Relaxed surfaces of VPt3 (Pm-3m)

Miller indices refer to the conventional cell with roughly a = 3.9 Å. A slab's termination, or an adsorbate's site, needn't be the most stable one. Unless it was free, the lattice is the bulk crystal's, which may come from another functional.

A (111) slab (15 Pt and 5 V atoms, net moment 5.9 μB), relaxed in r2SCAN:
20
Lattice="5.5137 0 0 2.7569 4.775 0 0 0 23.5638" pbc="T T F"
Pt 1.411 0.815 7.298
Pt 4.103 0.815 7.298
Pt 2.757 3.146 7.298
V 5.514 3.183 7.326
V 2.757 1.592 9.378
Pt 5.514 1.586 9.566
Pt 4.13 3.982 9.566
Pt 6.897 3.982 9.566
V 0 0 11.782
Pt 2.757 0 11.782
Pt 1.378 2.388 11.782
Pt 4.135 2.388 11.782
Pt 1.373 0.793 13.998
Pt 4.141 0.793 13.998
Pt 2.757 3.189 13.998
V 5.514 3.183 14.186
V 2.757 1.592 16.238
Pt 5.514 1.629 16.266
Pt 4.168 3.96 16.266
Pt 6.86 3.96 16.266

A (221) slab (48 Pt and 16 V atoms, net moment 23.1 μB), relaxed in r2SCAN:
64
Lattice="5.5137 0 0 0 16.5411 0 0 0 24.9567" pbc="T T F"
Pt 0 15.493 7.467
V 2.757 15.488 7.458
Pt 1.424 4.99 8.027
Pt 4.09 4.99 8.027
Pt 1.354 13.265 7.957
Pt 4.159 13.265 7.957
Pt 0 2.725 8.647
V 0 11.004 8.641
Pt 2.757 10.987 8.598
V 2.757 2.829 8.661
Pt 1.405 0.516 9.127
Pt 4.108 0.516 9.127
Pt 1.408 8.774 9.221
Pt 4.106 8.774 9.221
V 2.757 6.444 9.695
Pt 0 6.484 9.85
V 0 14.626 9.803
Pt 2.757 14.693 9.945
Pt 1.366 4.172 10.594
Pt 4.148 4.172 10.594
Pt 1.383 12.387 10.57
Pt 4.13 12.387 10.57
V 2.757 10.067 11.043
V 0 1.826 11.134
Pt 2.757 1.83 11.18
Pt 0 10.092 11.232
Pt 1.371 7.802 11.819
Pt 4.142 7.802 11.819
Pt 1.373 16.091 11.825
Pt 4.14 16.091 11.825
V 0 5.542 12.456
Pt 2.757 5.522 12.494
Pt 0 13.776 12.462
V 2.757 13.756 12.501
Pt 1.383 3.207 13.132
Pt 4.13 3.207 13.132
Pt 1.385 11.496 13.137
Pt 4.128 11.496 13.137
Pt 2.757 9.206 13.725
Pt 0 0.927 13.776
V 2.757 0.931 13.823
V 0 9.231 13.914
Pt 1.373 6.911 14.386
Pt 4.14 6.911 14.386
Pt 1.391 15.126 14.363
Pt 4.123 15.126 14.363
Pt 0 4.605 15.011
Pt 2.757 12.814 15.107
V 2.757 4.672 15.154
V 0 12.854 15.262
Pt 1.349 10.524 15.736
Pt 4.165 10.524 15.736
Pt 1.352 2.241 15.829
Pt 4.162 2.241 15.829
Pt 2.757 0.032 16.31
V 2.757 8.294 16.316
V 0 16.469 16.296
Pt 0 8.311 16.358
Pt 1.333 14.308 16.93
Pt 4.181 14.308 16.93
Pt 1.403 6.033 17
Pt 4.111 6.033 17
V 0 3.809 17.499
Pt 2.757 3.805 17.49

A (110) slab (24 Pt and 8 V atoms, net moment 10.1 μB), relaxed in r2SCAN:
32
Lattice="5.5137 0 0 0 7.7976 0 0 0 25.5874" pbc="T T F"
Pt 0 0 7.431
V 2.757 0 7.491
Pt 1.355 1.93 8.67
Pt 4.159 1.93 8.67
Pt 1.355 5.868 8.67
Pt 4.159 5.868 8.67
V 0 0 9.892
V 0 3.899 9.975
Pt 2.757 3.899 9.962
Pt 2.757 0 10.16
Pt 1.38 1.977 11.434
Pt 4.134 1.977 11.434
Pt 1.38 5.821 11.434
Pt 4.134 5.821 11.434
Pt 0 0 12.79
V 2.757 0 12.837
Pt 0 3.899 12.797
V 2.757 3.899 12.751
Pt 1.38 1.922 14.154
Pt 4.134 1.922 14.154
Pt 1.38 5.875 14.154
Pt 4.134 5.875 14.154
Pt 2.757 3.899 15.427
V 0 0 15.613
Pt 2.757 0 15.625
V 0 3.899 15.695
Pt 1.355 1.969 16.917
Pt 4.159 1.969 16.917
Pt 1.355 5.829 16.917
Pt 4.159 5.829 16.917
V 2.757 3.899 18.097
Pt 0 3.899 18.157

A (211) slab (42 Pt and 14 V atoms, net moment 20.5 μB), relaxed in r2SCAN:
56
Lattice="5.5137 0 0 0 13.5058 0 0 0 25.7017" pbc="T T F"
V 2.757 11.322 7.443
Pt 0 11.222 7.452
Pt 1.413 0.041 8.121
Pt 4.1 0.041 8.121
Pt 1.407 6.93 8.255
Pt 4.107 6.93 8.255
Pt 2.757 9.175 8.681
Pt 2.757 2.227 8.84
V 0 9.044 8.772
V 0 2.268 8.922
Pt 1.354 4.482 9.562
Pt 4.16 4.482 9.562
Pt 1.372 11.266 9.777
Pt 4.142 11.266 9.777
V 2.757 0.073 10.354
V 2.757 6.756 10.418
Pt 0 0.018 10.507
Pt 0 6.68 10.521
Pt 1.383 2.28 11.267
Pt 4.13 2.28 11.267
Pt 1.378 8.983 11.266
Pt 4.136 8.983 11.266
V 0 4.503 11.958
Pt 2.757 4.515 12.031
V 0 11.233 12.094
Pt 2.757 11.239 12.091
Pt 1.378 0 12.851
Pt 4.135 0 12.851
Pt 1.378 6.753 12.851
Pt 4.135 6.753 12.851
Pt 0 2.267 13.611
V 2.757 2.273 13.608
Pt 0 8.991 13.671
V 2.757 9.003 13.743
Pt 1.379 4.522 14.435
Pt 4.135 4.522 14.435
Pt 1.373 11.226 14.435
Pt 4.14 11.226 14.435
Pt 2.757 6.825 15.181
Pt 2.757 13.488 15.195
V 0 6.75 15.284
V 0 13.433 15.347
Pt 1.385 2.24 15.925
Pt 4.129 2.24 15.925
Pt 1.403 9.024 16.139
Pt 4.111 9.024 16.139
V 2.757 11.238 16.78
V 2.757 4.462 16.93
Pt 0 11.279 16.862
Pt 0 4.331 17.02
Pt 1.35 6.576 17.447
Pt 4.163 6.576 17.447
Pt 1.343 13.465 17.581
Pt 4.17 13.465 17.581
Pt 2.757 2.283 18.249
V 0 2.183 18.259
